Relaxed surfaces of N5Hf4 (I4/m)

Miller indices refer to the conventional cell with roughly a = 7.2 Å, c = 4.4 Å. A slab's termination, or an adsorbate's site, needn't be the most stable one. Unless it was free, the lattice is the bulk crystal's, which may come from another functional.

A (001) slab with Cl added as an adsorbate (1 Cl, 16 Hf and 20 N atoms), relaxed in RPBE with the first 18 atoms held:
37
Lattice="7.2308 0 0 0 7.2308 0 0 0 21.6932" pbc="T T F"
N 0 0 6.042
Hf 5.079 0.776 6.34
N 2.831 1.259 6.307
Hf 0.776 2.152 6.34
N 5.972 2.831 6.307
N 1.259 4.4 6.307
Hf 6.455 5.079 6.34
N 4.4 5.972 6.307
Hf 2.152 6.455 6.34
N 4.962 0.777 8.441
N 0.777 2.269 8.441
N 6.453 4.962 8.441
N 2.269 6.453 8.441
Hf 2.889 1.54 8.498
Hf 5.691 2.889 8.498
N 3.615 3.615 8.536
Hf 1.54 4.342 8.498
Hf 4.342 5.691 8.498
N 2.835 1.337 10.748
Hf 0.704 2.103 10.732
N 5.917 2.805 10.692
Hf 6.486 5.125 10.72
N 4.401 5.892 10.747
Hf 2.054 6.51 10.694
N 7.224 7.225 10.68
Hf 5.169 0.765 10.753
N 1.336 4.396 10.757
N 6.419 4.837 12.848
N 4.863 0.791 12.86
Hf 2.825 1.446 12.867
N 0.849 2.352 12.855
Hf 1.472 4.387 12.867
Hf 4.383 5.728 12.856
N 2.357 6.443 12.873
N 3.613 3.629 13.141
Hf 5.752 2.81 13.204
Cl 6.002 2.672 15.607

A (001) slab with Cl added as an adsorbate (1 Cl, 16 Hf and 20 N atoms), relaxed in RPBE with the first 18 atoms held:
37
Lattice="7.2308 0 0 0 7.2308 0 0 0 21.6932" pbc="T T F"
N 0 0 6.042
Hf 5.079 0.776 6.34
N 2.831 1.259 6.307
Hf 0.776 2.152 6.34
N 5.972 2.831 6.307
N 1.259 4.4 6.307
Hf 6.455 5.079 6.34
N 4.4 5.972 6.307
Hf 2.152 6.455 6.34
N 4.962 0.777 8.441
N 0.777 2.269 8.441
N 6.453 4.962 8.441
N 2.269 6.453 8.441
Hf 2.889 1.54 8.498
Hf 5.691 2.889 8.498
N 3.615 3.615 8.536
Hf 1.54 4.342 8.498
Hf 4.342 5.691 8.498
N 0 0 10.663
Hf 5.135 0.725 10.708
Hf 0.744 2.059 10.726
N 5.896 2.847 10.746
N 1.335 4.384 10.746
Hf 6.486 5.171 10.726
Hf 2.095 6.506 10.708
N 2.816 1.322 10.764
N 4.415 5.908 10.764
N 4.895 0.865 12.781
N 2.336 6.366 12.781
N 0.807 2.343 12.882
Hf 5.745 2.85 12.855
Hf 1.486 4.381 12.855
N 6.424 4.887 12.882
Hf 2.845 1.429 13.026
Hf 4.386 5.802 13.026
N 3.615 3.615 13.189
Cl 3.615 0 15.309

A (001) slab (16 Hf and 20 N atoms), relaxed in RPBE with the first 18 atoms held:
36
Lattice="7.2308 0 0 0 7.2308 0 0 0 21.6932" pbc="T T F"
N 0 0 6.042
Hf 5.079 0.776 6.34
N 2.831 1.259 6.307
Hf 0.776 2.152 6.34
N 5.972 2.831 6.307
N 1.259 4.4 6.307
Hf 6.455 5.079 6.34
N 4.4 5.972 6.307
Hf 2.152 6.455 6.34
N 4.962 0.777 8.441
N 0.777 2.269 8.441
N 6.453 4.962 8.441
N 2.269 6.453 8.441
Hf 2.889 1.54 8.498
Hf 5.691 2.889 8.498
N 3.615 3.615 8.536
Hf 1.54 4.342 8.498
Hf 4.342 5.691 8.498
N 0.001 0.001 10.654
Hf 5.16 0.724 10.692
Hf 0.725 2.073 10.692
Hf 6.507 5.16 10.691
N 4.392 5.884 10.75
Hf 2.073 6.507 10.691
N 2.839 1.349 10.75
N 5.883 2.84 10.75
N 1.349 4.392 10.75
Hf 2.843 1.464 12.847
Hf 5.768 2.843 12.847
Hf 1.465 4.39 12.847
Hf 4.39 5.769 12.847
N 4.877 0.785 12.881
N 0.783 2.356 12.881
N 6.448 4.876 12.882
N 2.357 6.449 12.882
N 3.615 3.617 13.146

A (310) slab with Cl added as an adsorbate (1 Cl, 32 Hf and 40 N atoms), relaxed in RPBE with the first 36 atoms held:
73
Lattice="8.9242 0 0 2.2311 11.4329 0 0 0 22.1302" pbc="T T F"
N 2.231 9.166 6.153
N 6.693 9.166 6.153
Hf 4.462 0.129 6.406
Hf 8.924 0.129 6.406
Hf 4.462 4.426 6.355
Hf 8.924 4.426 6.355
N 2.231 4.803 6.368
N 6.693 4.803 6.368
N 4.462 6.928 6.429
N 8.924 6.928 6.429
N 4.462 11.279 6.443
N 8.924 11.279 6.443
N 4.462 2.314 6.49
N 8.924 2.314 6.49
Hf 2.231 6.927 6.561
Hf 6.693 6.927 6.561
Hf 4.462 9.157 6.571
Hf 8.924 9.157 6.571
N 4.462 4.587 8.438
N 8.924 4.587 8.438
N 4.462 0.138 8.489
N 8.924 0.138 8.489
Hf 2.231 0.025 8.614
Hf 6.693 0.025 8.614
Hf 4.462 2.347 8.556
Hf 8.924 2.347 8.556
N 2.231 6.775 8.67
N 6.693 6.775 8.67
Hf 4.462 6.891 8.744
Hf 8.924 6.891 8.744
N 4.462 9.154 8.683
N 8.924 9.154 8.683
Hf 2.231 4.509 8.764
Hf 6.693 4.509 8.764
N 2.231 2.301 8.852
N 6.693 2.301 8.852
N 4.458 11.414 10.77
N 8.928 11.414 10.773
N 2.234 4.55 10.931
N 6.69 4.567 10.942
Hf 2.231 6.9 10.891
Hf 6.693 6.855 10.884
Hf 4.424 9.212 10.934
Hf 8.961 9.211 10.928
Hf 2.222 2.272 11.017
Hf 6.701 2.275 11.017
N 4.464 6.945 10.952
N 8.922 6.941 10.953
N 4.463 2.133 11.131
N 8.922 2.147 11.135
Hf 2.229 11.35 11.111
Hf 6.696 11.362 11.062
N 2.23 9.14 11.186
N 6.694 9.143 11.191
Hf 2.243 4.57 13.046
Hf 6.681 4.575 13.058
N 2.23 6.758 13.144
Hf 4.451 6.804 13.073
Hf 8.933 6.793 13.071
N 6.695 11.412 13.122
N 8.92 0.016 13.154
Hf 4.463 2.149 13.217
Hf 8.922 2.192 13.23
N 2.235 2.442 13.163
N 6.689 2.448 13.167
N 6.693 6.796 13.184
N 4.48 8.922 13.188
N 8.909 8.917 13.193
Hf 6.695 9.298 13.272
N 8.922 4.546 13.465
N 4.463 4.559 13.459
Hf 2.222 9.384 13.507
Cl 2.233 9.126 15.94
